Relaxed structures: amorphous SiO2/HfO2 with an oxide layer of 75% Sc and 25% Na

Each slab has the added oxide between SiO2 below and HfO2 above. Learned potentials melted, quenched and relaxed it. DFT then relaxed only its middle, for up to 12 steps.

A slab (Hf24Na2O106Sc6Si24), relaxed in r2SCAN:
162
Lattice="10.5 0 0 0 10.5 0 0 0 29" pbc="T T F"
O 0.076 7.246 5.381
O 2.615 6.814 5.556
O 7.717 6.801 5.91
O 5.443 2.107 6.047
O 3.907 4.44 5.961
O 1.752 9.341 6.022
O 6.523 4.466 6.098
Si 1.427 7.761 6.132
O 3.986 0.092 6.207
O 5.176 6.732 6.199
Si 9.23 7.217 6.31
Si 3.738 6.014 6.389
O 6.92 10.473 6.393
Si 5.208 3.607 6.524
O 9.103 8.836 6.495
Si 5.449 0.635 6.727
Si 6.545 5.991 6.666
Si 2.524 10.424 6.954
O 1.488 1.186 7.18
Si 8.323 10.082 7.163
O 9.348 0.839 7.365
O 10.342 3.313 7.394
O 9.539 5.99 7.354
O 1.266 7.563 7.749
Si 0.108 1.765 7.875
O 3.376 6.123 7.974
O 5.057 3.62 8.141
Si 10.142 4.735 8.175
O 5.37 0.556 8.346
O 6.45 5.825 8.316
O 2.964 9.984 8.473
O 7.96 9.428 8.59
Si 2.001 6.512 8.745
O 1.083 5.178 8.785
Si 5.653 4.68 9.204
Si 4.172 0.146 9.352
O 9.085 4.583 9.392
O 0.102 1.759 9.469
O 9.116 7.241 9.869
Si 8.752 8.85 9.936
O 3.532 1.473 10.057
O 10.099 9.757 10.131
O 6.507 3.694 10.211
O 4.679 5.52 10.162
O 2.158 7.182 10.212
Si 9.075 5.741 10.508
O 4.795 9.763 10.562
Si 10.47 0.739 10.725
Na 6.852 0.527 11.084
O 7.836 8.985 11.24
O 7.72 5.557 11.434
O 1.369 0.819 11.475
Si 2.783 1.668 11.536
O 10.283 5.445 11.503
O 9.24 1.216 11.668
Si 6.879 4.135 11.734
Si 4.793 5.92 11.725
Si 2.337 7.3 11.831
O 2.706 3.139 12.068
O 5.601 7.226 12.073
Si 4.276 9.755 12.146
O 3.26 6.005 12.26
O 3.148 8.62 12.262
O 3.667 0.692 12.501
O 7.639 2.99 12.517
O 5.53 4.659 12.474
Sc 7.462 7.583 12.598
O 0.995 7.317 12.717
Si 10.496 6.026 13.017
Si 8.642 1.797 13.09
O 5.583 9.7 13.069
O 7.675 0.592 13.593
O 9.074 6.586 13.58
Sc 3.272 4.134 13.802
O 0.852 4.983 13.873
O 9.683 2.306 14.145
O 4.728 2.847 14.296
Si 6.671 9.995 14.27
O 7.307 8.488 14.381
O 3.374 5.859 15.082
O 2.302 2.973 15.152
Sc 0.357 3.53 15.182
Na 1.316 7.251 15.486
O 6.046 10.498 15.636
Hf 3.914 1.889 15.728
Sc 8.352 6.955 15.706
O 2.954 0.139 15.767
O 6.425 6.056 15.807
Sc 4.715 6.974 15.823
O 9.787 8.34 15.822
O 9.582 4.942 15.921
O 4.241 3.374 17.247
O 7.729 8.51 17.288
O 4.556 8.637 17.268
Hf 9.806 9.615 17.306
O 1.052 3.542 17.423
O 1.26 8.694 17.398
O 0.822 0.677 17.531
O 8.126 0.554 17.569
O 4.605 0.841 17.605
O 4.449 6.013 17.624
O 1.175 6.078 17.587
Hf 2.722 10.063 17.646
Sc 6.269 5.002 17.66
O 8.136 5.944 17.71
Hf 6.282 9.988 17.694
Hf 2.769 4.715 17.905
Hf 9.968 4.934 17.864
O 6.472 3.219 18.654
O 9.509 3.252 18.836
Hf 0.944 2.042 18.995
Hf 4.577 2.226 19.043
O 9.756 8.549 18.999
Hf 8.054 1.884 19.101
Hf 7.961 7.438 19.086
Hf 1.138 7.495 19.078
Hf 4.53 7.487 19.104
O 2.792 3.36 19.347
O 2.871 8.621 19.31
O 6.238 8.637 19.303
O 2.73 0.855 19.382
O 6.263 0.796 19.517
O 2.795 6.057 19.542
O 6.262 6.07 19.485
O 9.815 0.87 19.636
O 9.882 6.106 19.569
O 1.043 1.987 21.205
O 4.534 1.987 21.204
O 8.04 1.982 21.202
O 1.046 7.234 21.186
O 4.529 7.235 21.187
O 8.04 7.228 21.184
O 1.041 4.705 21.398
O 4.541 4.706 21.398
O 8.041 4.7 21.388
O 1.044 9.959 21.388
O 4.54 9.959 21.388
O 8.041 9.955 21.381
Hf 2.791 0.578 21.685
Hf 6.292 0.572 21.68
Hf 9.793 0.572 21.681
Hf 2.791 5.822 21.676
Hf 6.292 5.816 21.672
Hf 9.791 5.816 21.672
Hf 1.041 3.235 22.792
Hf 4.541 3.236 22.791
Hf 8.041 3.233 22.788
Hf 1.043 8.482 22.772
Hf 4.54 8.484 22.773
Hf 8.042 8.481 22.767
O 6.289 7.188 23.138
O 9.792 7.185 23.14
O 2.79 1.94 23.167
O 6.292 1.937 23.158
O 9.791 1.935 23.16
O 2.791 4.384 23.211
O 6.294 4.382 23.21
O 9.788 4.38 23.209
O 2.79 7.189 23.151
O 2.792 9.632 23.204
O 6.293 9.628 23.199
O 9.79 9.625 23.197

A slab (Hf24Na2O106Sc6Si24), relaxed in r2SCAN:
162
Lattice="10.5 0 0 0 10.5 0 0 0 29" pbc="T T F"
O 3.533 9.895 5.424
O 1.272 0.677 5.513
O 3.287 2.171 5.48
O 3.229 7.18 5.773
O 9.991 2.781 5.867
Si 2.821 0.724 6.027
O 2.45 4.68 5.991
O 9.232 0.253 6.216
O 5.011 3.895 6.168
Si 0.002 1.269 6.274
O 7.404 2.807 6.323
Si 3.462 3.5 6.387
Si 3.416 8.642 6.455
Si 2.376 6.126 6.685
Si 8.826 3.444 6.795
O 0.836 6.633 6.847
O 8.62 5.064 6.894
Si 6.089 3.212 7.171
O 1.993 8.897 7.25
O 7.237 9.408 7.342
O 4.726 8.61 7.388
Si 8.752 9.887 7.516
O 3.221 0.674 7.633
O 6.768 6.92 7.587
O 9.786 8.64 7.688
O 0.48 1.343 7.833
Si 0.744 7.982 7.777
O 5.498 1.942 7.993
O 3.233 3.182 7.986
Si 7.53 5.58 8.009
Si 6.188 8.374 8.005
O 6.457 4.384 8.222
O 3.021 6.167 8.2
O 9.069 2.975 8.337
Si 3.953 1.817 8.535
O 8.807 0.345 8.835
Si 9.789 1.639 8.894
O 1.084 7.53 9.328
O 8.414 5.634 9.359
Si 2.435 6.633 9.626
O 6.334 8.583 9.617
O 3.46 1.699 10.036
O 10.16 1.82 10.441
O 3.462 7.591 10.422
O 2.233 5.298 10.464
Na 5.832 3.963 10.628
Si 8.566 6.019 10.928
O 8.799 7.596 10.98
O 4.244 9.985 11.12
Si 3.847 1.015 11.429
Sc 7.456 8.935 11.354
O 7.183 5.515 11.616
O 9.05 10.167 11.584
O 9.856 5.348 11.714
Si 3.825 8.514 11.673
Na 0.174 8.572 11.717
Si 9.342 1.235 11.755
O 5.199 1.843 11.764
O 7.834 1.986 11.773
Si 2.753 4.941 11.977
O 4.32 5.253 12.154
O 2.402 3.422 12.264
O 2.656 0.92 12.581
Si 6.558 1.419 12.576
O 2.472 8.822 12.581
O 4.952 7.974 12.686
O 6.587 10.345 12.823
O 1.745 5.866 12.903
O 10.177 1.627 13.047
Sc 5.937 6.12 12.973
Si 0.135 5.745 13.096
O 7.383 7.886 13.419
Sc 1.296 2.558 13.591
Si 2.624 10.086 13.611
O 10.123 7.142 13.694
O 6.282 2.208 13.957
O 10.409 4.494 14.173
O 4.07 10.192 14.315
Sc 5.906 9.111 14.366
O 6.293 4.881 14.488
O 1.457 10.154 14.662
Si 6.742 3.431 14.936
Hf 8.682 7.759 14.991
O 2.269 2.526 15.279
O 8.342 3.321 15.256
O 9.227 9.59 15.517
Sc 4.585 1.279 15.605
Si 9.496 4.449 15.587
O 8.723 5.877 15.772
O 6.728 7.91 15.893
O 6.026 10.449 15.943
O 5.888 2.859 16.223
Hf 0.47 9.726 16.366
O 0.114 4.152 16.731
O 0.591 7.773 16.801
O 0.313 1.155 17.058
O 3.367 1.257 17.175
Hf 1.718 2.675 17.213
O 3.334 7.801 17.267
O 8.558 7.954 17.426
O 2.76 4.487 17.451
Sc 1.956 6.43 17.531
Hf 7.059 9.509 17.519
O 7.951 1.017 17.642
Hf 7.253 6.277 17.569
O 8.241 4.386 17.651
Hf 7.012 2.818 17.98
O 5.777 4.958 18.034
O 6.146 7.717 18.427
O 0.193 9.699 18.557
O 5.432 10.059 18.569
Hf 9.623 0.971 18.863
Hf 4.118 4.38 18.941
O 0.411 6.156 18.94
Hf 4.266 8.169 18.908
Hf 4.078 0.94 19.029
O 5.409 2.556 19.05
O 0.314 2.751 18.963
Hf 9.764 4.443 18.987
Hf 9.793 7.936 18.971
O 2.911 2.685 19.386
O 8.325 6.244 19.39
O 3.294 6.258 19.395
O 8.303 9.661 19.409
O 8.344 2.724 19.529
O 3.032 9.743 19.482
O 4.235 0.972 21.081
O 9.487 0.962 21.096
O 4.236 4.469 21.082
O 9.489 4.463 21.098
O 4.237 7.97 21.078
O 9.488 7.966 21.099
O 1.708 0.966 21.277
O 6.96 0.975 21.288
O 1.711 4.469 21.28
O 6.962 4.472 21.287
O 1.708 7.968 21.275
O 6.964 7.973 21.287
Hf 2.828 2.718 21.563
Hf 8.079 2.721 21.582
Hf 2.827 6.221 21.562
Hf 8.079 6.221 21.583
Hf 2.827 9.718 21.56
Hf 8.079 9.724 21.581
Hf 0.246 0.964 22.675
Hf 5.487 0.974 22.67
Hf 0.248 4.465 22.677
Hf 5.489 4.472 22.67
Hf 0.247 7.966 22.677
Hf 5.489 7.973 22.667
O 4.197 2.725 23.038
O 4.196 6.226 23.037
O 4.196 9.723 23.034
O 1.398 2.715 23.095
O 6.639 2.725 23.105
O 9.456 2.715 23.051
O 1.394 6.22 23.095
O 6.636 6.223 23.099
O 9.451 6.214 23.055
O 1.395 9.713 23.095
O 6.636 9.725 23.1
O 9.451 9.722 23.054

A slab (Hf24Na2O106Sc6Si24), relaxed in r2SCAN:
162
Lattice="10.5 0 0 0 10.5 0 0 0 28" pbc="T T F"
O 6.418 1.572 5.022
O 6.151 4.342 5.048
O 4.098 6.416 5.023
O 1.29 6.825 5.067
O 8.534 3.008 5.195
O 9.166 7.465 5.167
O 7.341 9.453 5.329
O 0.769 2.7 5.594
Si 6.956 3.012 5.591
O 6.619 6.899 5.599
O 4.811 10.078 5.587
O 10.021 4.987 5.657
Si 5.498 5.743 5.655
Si 6.309 0.128 5.781
Si 10.364 6.546 5.797
Si 2.75 7.057 5.762
Si 7.791 7.989 5.882
Si 9.867 3.431 6.002
O 2.774 8.665 5.993
O 2.642 0.963 6.052
Si 3.431 10.082 6.416
Si 2.055 2.389 6.55
O 3.116 3.634 6.57
O 6.863 2.955 7.224
O 5.06 5.32 7.162
O 2.64 6.227 7.156
O 6.517 0.387 7.366
O 10.346 6.828 7.408
Si 3.524 4.917 7.515
O 8.091 8.083 7.489
O 9.66 3.035 7.577
O 3.594 10.123 8.022
O 1.585 2.335 8.108
Si 6.589 1.735 8.252
Si 9.029 7.041 8.328
O 8.13 5.674 8.502
O 4.987 2.262 8.594
Si 0.079 2.288 8.686
O 9.995 0.797 8.876
O 3.607 4.518 9.076
Si 4.093 9.639 9.497
O 4.953 8.229 9.588
O 7.318 1.629 9.677
Si 4.195 3.086 9.718
O 9.268 7.115 9.945
O 5.189 0.213 10.039
O 8.044 9.871 10.097
O 0.209 2.988 10.163
Si 8.11 5.899 10.152
Na 3.284 6.51 10.199
Si 9.576 10.394 10.177
O 0.209 9.252 10.305
O 2.854 2.473 10.392
O 2.804 9.364 10.441
Si 6.707 0.19 10.705
O 6.814 6.708 10.704
O 5.21 3.399 10.946
O 8.389 4.581 10.972
Si 5.768 7.885 11.014
Si 1.579 3.172 11.132
O 1.809 4.797 11.224
Si 1.463 8.969 11.318
O 9.565 0.857 11.486
Sc 8.532 2.733 11.581
O 1.588 7.346 11.648
O 6.342 9.277 11.681
O 6.673 1.368 11.998
O 4.654 7.287 11.996
Si 5.599 2.665 12.343
Si 1.492 5.878 12.42
O 1.336 2.493 12.541
O 1.266 9.856 12.62
O 0.034 5.536 13.017
O 4.326 2.113 13.127
Sc 0.26 0.975 13.153
O 6.477 3.732 13.184
O 9.18 2.516 13.374
O 2.615 5.723 13.56
Sc 4.059 7.015 13.835
Na 6.581 10.049 13.784
O 8.408 5.555 14.491
Si 10.012 5.544 14.559
O 2.963 8.225 14.827
Hf 6.619 4.849 14.906
O 5.714 6.74 15.038
O 10.019 0.615 15.119
Hf 3.991 1.976 15.077
O 5.297 0.556 15.272
Sc 9.14 2.54 15.29
O 0.248 6.794 15.276
O 10.471 4.181 15.427
O 4.903 3.715 15.553
O 2.147 1.348 15.694
O 7.44 3.297 16.008
Hf 1.885 7.38 16.171
Hf 0.748 0.514 16.701
O 3.611 6.313 16.883
O 6.845 9.021 17.046
Hf 5.541 7.354 17.069
Sc 5.54 0.062 17.165
O 6.29 5.374 17.176
O 1.397 9.039 17.212
O 4.326 1.923 17.258
O 10.015 2.2 17.253
O 9.028 5.507 17.272
O 4.201 8.984 17.276
Hf 5.896 3.315 17.463
Hf 0.108 4.413 17.529
O 6.894 1.446 17.833
O 1.264 6.077 17.884
O 1.934 3.652 18.254
O 1.755 0.621 18.554
Hf 3.023 5.516 18.65
Hf 2.928 9.276 18.749
Hf 3.056 2.108 18.788
Hf 8.533 2.072 18.775
Hf 7.85 5.654 18.787
O 6.628 7.276 18.833
Sc 8.09 8.813 18.83
O 7.158 3.709 18.98
O 4.341 3.866 19.115
O 9.186 0.204 19.16
O 4.245 0.259 19.242
O 9.667 3.832 19.259
O 9.232 7.311 19.264
O 3.76 7.353 19.254
O 2.976 2.06 20.874
O 8.226 2.06 20.877
O 2.976 5.562 20.874
O 8.226 5.561 20.876
O 2.977 9.06 20.874
O 8.226 9.058 20.876
O 0.254 2.057 21.076
O 5.505 2.059 21.072
O 0.254 5.557 21.075
O 5.505 5.558 21.071
O 0.255 9.058 21.073
O 5.504 9.06 21.07
Hf 4.394 0.31 21.358
Hf 9.643 0.305 21.361
Hf 4.393 3.81 21.357
Hf 9.642 3.807 21.362
Hf 4.392 7.309 21.356
Hf 9.642 7.307 21.361
Hf 1.729 2.057 22.461
Hf 6.979 2.058 22.462
Hf 1.73 5.556 22.461
Hf 6.979 5.558 22.462
Hf 1.731 9.056 22.46
Hf 6.978 9.058 22.46
O 3.026 0.309 22.831
O 8.275 0.307 22.834
O 3.025 3.809 22.829
O 8.274 3.81 22.835
O 3.026 7.309 22.832
O 8.275 7.309 22.836
O 0.584 0.306 22.886
O 5.833 0.31 22.883
O 0.584 3.807 22.889
O 5.834 3.81 22.885
O 0.586 7.307 22.886
O 5.834 7.309 22.883

A slab (Hf24Na2O106Sc6Si24), relaxed in r2SCAN:
162
Lattice="10.5 0 0 0 10.5 0 0 0 28" pbc="T T F"
O 2.559 4.74 5.109
O 4.433 6.752 5.123
O 5.259 4.156 5.179
O 10.474 4.151 5.446
Si 4.066 5.213 5.557
O 2.59 8.597 5.556
O 5.133 9.379 5.619
O 5.955 1.586 5.664
O 10.284 9.016 5.834
O 7.864 3.404 5.857
Si 6.244 3.152 6.043
Si 4.122 8.143 5.962
Si 1.242 4.993 6.061
O 0.971 6.608 6.092
O 7.634 10.082 6.12
Si 6.064 0.06 6.277
Si 1.165 8.214 6.263
Si 9.262 3.897 6.521
Si 8.955 9.348 6.759
O 3.843 5.244 7.156
O 9.126 5.378 7.163
O 8.441 7.936 7.333
Na 3.44 2.897 7.562
O 5.896 3.523 7.589
O 1.379 4.453 7.612
O 4.256 7.725 7.56
O 9.848 2.943 7.735
O 5.434 0.229 7.777
O 1.408 8.662 7.796
O 6.817 6.023 7.937
Si 8.358 6.497 8.013
O 9.446 10.3 7.973
Si 3.867 6.323 8.35
Si 0.545 3.571 8.71
Si 6.134 4.733 8.65
O 7.339 1.256 9.038
O 2.509 6.635 9.096
O 1.806 2.535 9.192
Si 8.711 0.389 9.322
Si 5.776 0.798 9.264
O 4.81 5.466 9.319
Si 1.572 7.945 9.301
O 4.55 1.927 9.441
O 8.648 6.522 9.55
O 0.024 4.675 9.754
O 6.933 4.353 9.988
O 9.733 1.371 10.1
O 0.383 7.292 10.183
O 2.179 9.104 10.191
O 8.332 9.593 10.239
Si 3.106 2.179 10.289
O 5.827 10.139 10.39
Si 9.892 6.025 10.458
O 3.007 0.78 11.04
Si 7.028 9.231 11.152
O 3.127 3.408 11.267
O 6.613 7.641 11.309
Si 2.887 9.737 11.498
Si 9.569 1.964 11.626
Sc 7.047 5.553 11.581
O 0.024 3.205 11.839
O 9.125 5.821 11.849
O 7.993 2.187 11.895
O 4.012 8.782 12.05
Sc 1.745 3.757 12.62
O 10.012 0.756 12.656
O 7.167 9.551 12.727
O 1.825 9.966 12.761
O 2.192 5.707 12.882
O 5.026 6.074 12.888
Si 7.251 2.538 13.309
O 7.009 4.17 13.255
Hf 5.618 8.168 13.319
Si 0.942 0.695 13.478
O 5.898 1.676 13.463
O 1.628 2.097 13.696
Si 3.552 5.916 13.677
Na 9.243 6.387 14.09
O 5.053 9.745 14.31
Sc 2.009 8.682 14.466
O 8.148 2.021 14.555
O 3.871 4.616 14.623
O 6.876 7.066 14.561
O 3.666 7.335 14.555
Si 5.26 0.778 14.7
O 0.49 7.612 14.75
Sc 8.932 0.038 14.824
Sc 5.892 5.133 14.78
O 0.452 10.395 14.784
O 3.859 1.417 14.978
Sc 3.313 2.921 16.036
O 6.173 0.793 16.108
O 5.952 3.627 16.144
O 8.716 9.023 16.128
O 1.557 3.887 16.316
O 2.313 8.999 16.376
O 9.053 6.409 16.546
O 9.182 1.035 16.58
O 9.104 3.611 16.559
O 5.517 6.174 16.562
O 5.541 8.709 16.632
O 2.069 6.483 16.743
O 1.989 1.394 16.76
Hf 7.453 2.393 16.778
Hf 0.307 7.527 16.753
Hf 7.254 7.601 16.779
Hf 3.842 7.591 16.968
Hf 0.291 2.443 17.057
O 3.766 3.84 17.829
O 0.279 9.089 18.003
Hf 2.179 10.363 18.022
Hf 5.541 4.809 18.076
Hf 2.014 4.96 18.062
Hf 9.035 4.986 18.088
Hf 9.044 10.148 18.093
Hf 5.558 10.211 18.058
O 7.294 3.754 18.331
O 7.372 9.001 18.314
O 7.298 1.079 18.446
O 3.798 9.009 18.383
O 3.957 0.979 18.483
O 0.3 3.785 18.524
O 0.249 6.303 18.498
O 7.295 6.303 18.456
O 0.268 1.039 18.59
O 3.873 6.27 18.555
O 2.071 5.146 20.183
O 5.573 5.147 20.183
O 9.074 5.146 20.182
O 2.073 10.395 20.184
O 5.571 10.396 20.184
O 9.075 10.396 20.185
O 2.073 2.421 20.377
O 5.573 2.421 20.379
O 9.07 2.422 20.376
O 2.072 7.673 20.375
O 5.572 7.673 20.378
O 9.072 7.672 20.376
Hf 0.321 1.306 20.666
Hf 3.822 1.306 20.667
Hf 7.321 1.307 20.668
Hf 0.321 6.557 20.665
Hf 3.822 6.557 20.665
Hf 7.322 6.557 20.666
Hf 2.073 3.892 21.766
Hf 5.573 3.893 21.766
Hf 9.072 3.893 21.766
Hf 2.072 9.142 21.767
Hf 5.573 9.143 21.768
Hf 9.073 9.142 21.768
O 0.321 5.187 22.139
O 3.821 5.187 22.139
O 7.324 5.186 22.139
O 0.323 10.437 22.142
O 3.822 10.436 22.142
O 7.322 10.435 22.142
O 0.321 2.745 22.189
O 3.822 2.745 22.192
O 7.322 2.745 22.194
O 0.323 7.994 22.191
O 3.821 7.995 22.191
O 7.323 7.994 22.193

A slab (Hf24Na2O106Sc6Si24), relaxed in r2SCAN:
162
Lattice="10.5 0 0 0 10.5 0 0 0 29" pbc="T T F"
O 8.712 0.802 5.481
O 3.571 0.845 5.648
O 0.924 1.578 5.595
O 3.072 6.178 5.637
O 9.361 3.34 5.723
O 2.744 3.464 5.737
O 8.337 8.736 5.922
O 6.132 10.405 5.879
O 0.664 5.128 6.044
Si 9.87 1.815 6.06
O 8.807 6.131 6.132
O 4.128 8.732 6.106
Si 2.43 1.911 6.165
Si 7.721 10.218 6.224
Si 2.249 4.91 6.285
Si 4.583 10.281 6.406
Si 9.651 4.77 6.466
Si 3.612 7.319 6.693
Si 8.448 7.494 6.963
O 4.711 6.505 7.571
O 9.931 1.533 7.664
O 7.008 7.413 7.656
O 2.352 7.602 7.702
O 2.51 1.845 7.792
O 7.852 10.403 7.837
O 2.392 4.998 7.91
O 4.439 0.126 8.009
O 9.295 4.494 8.039
O 9.434 7.773 8.24
O 7.606 2.42 8.333
O 6.715 4.896 8.421
Si 6.062 6.389 8.431
Si 8.604 1.15 8.518
Si 2.115 6.365 8.741
Si 3.667 1.329 8.81
Si 7.96 3.932 8.791
O 4.771 2.489 9.186
O 0.702 6.492 9.532
Si 9.899 7.432 9.722
O 5.734 7.044 9.885
O 9.159 0.837 9.965
O 3.172 6.39 9.991
O 2.849 0.779 10.138
O 8.455 3.825 10.336
O 10.231 8.889 10.314
O 5.268 4.723 10.587
Si 4.729 3.208 10.69
Si 4.6 6.185 10.729
O 8.736 6.782 10.663
O 3.15 3.531 11.01
Si 9.703 10.228 11.015
O 0.51 3.592 11.38
Na 6.587 8.586 11.504
Si 2.213 0.514 11.626
O 5.639 2.39 11.72
Si 9.392 3.663 11.667
O 0.578 0.216 11.758
O 8.471 10.179 12.042
Si 1.963 3.369 12.091
O 4.549 6.689 12.223
Si 8.666 6.522 12.313
O 3.081 9.828 12.299
Sc 7.051 1.198 12.524
O 8.968 2.338 12.476
O 2.186 1.832 12.568
O 9.09 4.981 12.573
O 9.855 7.514 12.838
O 5.677 10.286 12.89
O 7.226 6.862 12.959
Na 2.392 7.326 13.12
O 2.095 4.345 13.357
Si 4.239 9.916 13.537
Sc 9.657 0.887 13.901
Hf 5.379 6.699 14.113
O 4.334 8.441 14.176
O 7.757 1.2 14.434
Si 9.984 8.159 14.35
O 1.034 8.587 14.504
O 9.071 9.504 14.518
O 3.564 0.355 14.643
O 3.616 5.961 14.685
Si 2.811 4.567 14.842
O 3.903 3.417 15.152
O 6.29 5.092 15.232
O 9.333 7.078 15.314
O 0.425 0.949 15.438
Sc 1.929 10.1 15.444
Sc 5.695 2.861 15.644
O 6.393 7.856 15.757
Sc 7.527 10.056 15.756
O 1.557 4.753 15.878
Sc 7.798 6.188 16.041
O 5.987 0.885 16.159
O 8.955 10.328 17.245
O 6.918 3.329 17.298
Hf 0.44 4.277 17.433
O 9.271 5.541 17.38
O 1.478 9.888 17.368
O 1.616 2.551 17.473
O 9.572 2.737 17.492
O 4.216 6.153 17.587
Hf 5.282 7.93 17.564
O 4.096 9.621 17.558
Hf 0.254 0.997 17.662
O 4.526 2.687 17.748
Hf 5.423 0.728 18.038
O 6.799 6.458 17.974
O 6.618 9.375 18.074
Hf 5.603 4.605 18.172
O 1.774 4.649 18.893
Hf 8.202 2.816 19.003
Hf 2.873 2.652 19.053
Hf 8.448 6.06 19.149
Hf 2.652 9.666 19.072
Hf 8.294 9.864 19.093
O 7.01 1.137 19.182
Hf 2.927 6.297 19.2
O 1.783 7.857 19.153
O 1.648 0.943 19.335
O 9.536 0.972 19.523
O 7.033 4.475 19.547
O 9.074 7.986 19.483
O 4.12 0.903 19.594
O 4.22 4.436 19.636
O 9.603 4.393 19.613
O 4.412 7.895 19.551
O 3.073 2.692 21.24
O 8.328 2.71 21.24
O 3.079 6.181 21.246
O 8.331 6.209 21.238
O 3.072 9.704 21.249
O 8.325 9.698 21.248
O 0.35 2.703 21.442
O 5.602 2.701 21.428
O 0.358 6.204 21.439
O 5.604 6.197 21.429
O 5.597 9.702 21.444
O 0.351 9.7 21.454
Hf 4.481 0.952 21.73
Hf 9.739 0.953 21.732
Hf 4.482 4.447 21.724
Hf 9.738 4.455 21.725
Hf 4.489 7.947 21.727
Hf 9.738 7.95 21.737
Hf 1.822 2.699 22.829
Hf 7.066 2.705 22.82
Hf 1.821 6.195 22.831
Hf 7.072 6.2 22.82
Hf 1.823 9.699 22.838
Hf 7.069 9.702 22.828
O 3.112 0.952 23.206
O 8.358 0.959 23.194
O 3.111 4.438 23.2
O 5.917 4.452 23.249
O 8.358 4.46 23.191
O 3.114 7.942 23.194
O 8.361 7.951 23.204
O 0.671 0.953 23.262
O 5.919 0.958 23.253
O 0.668 4.453 23.258
O 0.673 7.945 23.268
O 5.922 7.948 23.252

A slab (Hf24Na2O106Sc6Si24), relaxed in r2SCAN:
162
Lattice="10.5 0 0 0 10.5 0 0 0 29" pbc="T T F"
O 4.519 5.859 5.439
O 4.384 8.617 5.541
O 6.736 7.377 5.578
O 4.951 3.143 5.774
O 8.844 5.83 5.917
O 5.227 0.574 5.976
Si 5.155 7.275 5.962
O 8.979 3.137 6.115
O 2.621 10.382 6.228
O 0.638 4.596 6.373
Si 4.517 4.554 6.43
Si 4.161 9.939 6.448
Si 8.043 7.101 6.513
O 8.569 0.456 6.622
Si 9.541 4.578 6.632
O 9.036 8.365 6.575
O 1.422 2.11 6.683
Si 5.426 1.963 6.791
Si 8.461 1.982 7.137
O 3.075 4.313 7.124
Si 1.624 3.633 7.238
Si 1.598 0.597 7.264
O 6.899 2.22 7.357
Si 9.264 9.726 7.412
O 5.689 4.797 7.537
O 0.322 10.137 7.456
O 5.017 7.252 7.589
O 7.51 6.721 8.011
O 4.508 1.939 8.145
O 4.37 9.854 8.087
O 9.303 4.631 8.266
Si 6.006 6.187 8.31
O 9.339 2.092 8.519
O 2.257 0.732 8.742
O 1.1 3.578 8.79
Si 3.866 0.668 8.928
O 8.564 9.489 8.879
Si 10.008 3.449 9.151
O 5.637 6.005 9.847
O 4.367 0.638 10.438
O 6.936 8.258 10.533
Si 8.4 9.016 10.467
Na 5.666 3.465 10.705
O 9.893 3.631 10.711
O 9.56 7.952 10.77
Si 6.437 6.82 11.025
O 7.716 5.83 11.211
O 0.67 5.993 11.351
O 8.351 10.115 11.684
Si 0.188 4.535 11.819
Si 0.18 7.517 11.893
O 1.235 8.72 11.947
Si 4.566 0.817 12.056
O 4.281 2.447 12.238
O 5.369 6.857 12.214
O 6.119 0.636 12.411
O 1.323 3.656 12.545
Si 7.842 4.9 12.533
O 6.856 3.678 12.634
O 3.52 0.026 12.945
O 9.444 4.617 12.88
Si 7.507 0.052 13.068
O 10.111 7.237 13.371
Sc 1.688 9.951 13.382
O 4.5 4.732 13.546
Si 4.524 6.393 13.511
Si 4.239 3.122 13.713
O 3.125 7.127 13.655
O 0.742 1.282 13.795
O 7.519 5.872 13.792
Si 1.318 2.776 13.938
O 8.325 1.105 14.01
O 7.072 9.329 14.04
O 2.851 2.793 14.445
Sc 9.399 5.936 14.607
O 5.33 2.569 14.779
Sc 6.491 4.391 14.824
O 5.327 6.73 14.897
O 0.452 3.532 15.101
O 1.669 9.117 15.235
Hf 9.328 2.097 15.464
O 8.351 3.967 15.534
Hf 3.032 7.687 15.643
Hf 6.408 8.298 15.627
O 8.272 7.312 15.821
O 4.523 9.098 15.815
O 2.662 5.795 16.205
Sc 4.953 1.2 16.373
O 10.425 6.088 16.367
O 0.158 1.175 16.714
O 6.07 4.687 16.66
O 8.287 1.957 17.149
Hf 1.352 4.561 17.081
Si 9.267 7.005 17.075
Sc 1.383 10.097 17.069
O 6.195 10.476 17.267
O 3.187 0.577 17.392
O 2.912 3.254 17.63
O 6.129 7.869 17.588
O 9.922 8.401 17.559
O 5.829 2.43 17.721
Hf 7.843 3.971 17.735
O 2.732 8.337 17.675
O 10.005 3.737 17.86
Hf 4.708 4.19 18.137
O 8.456 6.055 18.117
Sc 4.604 9.325 18.102
Hf 9.918 1.787 18.733
O 1.534 5.539 18.761
O 4.331 5.982 18.758
O 0.687 0.079 18.94
Hf 6.636 1.133 19.089
O 6.524 4.804 19.104
O 8.504 0.221 19.178
Hf 2.948 1.714 19.229
Hf 6.372 6.798 19.255
Hf 2.675 7.045 19.291
O 4.746 0.402 19.424
Hf 9.738 9.133 19.404
O 8.08 2.745 19.565
O 1.131 2.559 19.712
Na 10.041 5.308 19.715
O 4.359 3.01 19.797
O 0.987 8.089 19.845
O 4.608 8.124 19.783
O 8.02 8.064 19.803
O 2.819 1.508 21.43
O 6.311 1.506 21.431
O 9.806 1.505 21.432
O 2.815 6.764 21.405
O 6.309 6.759 21.409
O 9.807 6.761 21.406
O 2.815 4.034 21.615
O 6.311 4.032 21.626
O 9.812 4.031 21.621
O 2.818 9.291 21.603
O 6.32 9.289 21.606
O 9.816 9.289 21.604
Hf 1.064 2.92 21.913
Hf 4.563 2.916 21.917
Hf 8.06 2.918 21.919
Hf 1.066 8.174 21.884
Hf 4.567 8.172 21.885
Hf 8.066 8.171 21.888
Hf 2.819 0.25 23.008
Hf 6.318 0.25 23.01
Hf 9.816 0.25 23.009
Hf 2.815 5.512 22.994
Hf 6.311 5.512 23.001
Hf 9.813 5.512 22.996
O 1.065 1.545 23.383
O 4.565 1.544 23.392
O 8.06 1.546 23.393
O 1.065 4.364 23.43
O 4.56 4.362 23.438
O 8.063 4.365 23.436
O 1.062 6.804 23.355
O 4.561 6.804 23.363
O 8.06 6.804 23.364
O 1.067 9.602 23.422
O 4.569 9.6 23.422
O 8.07 9.601 23.427
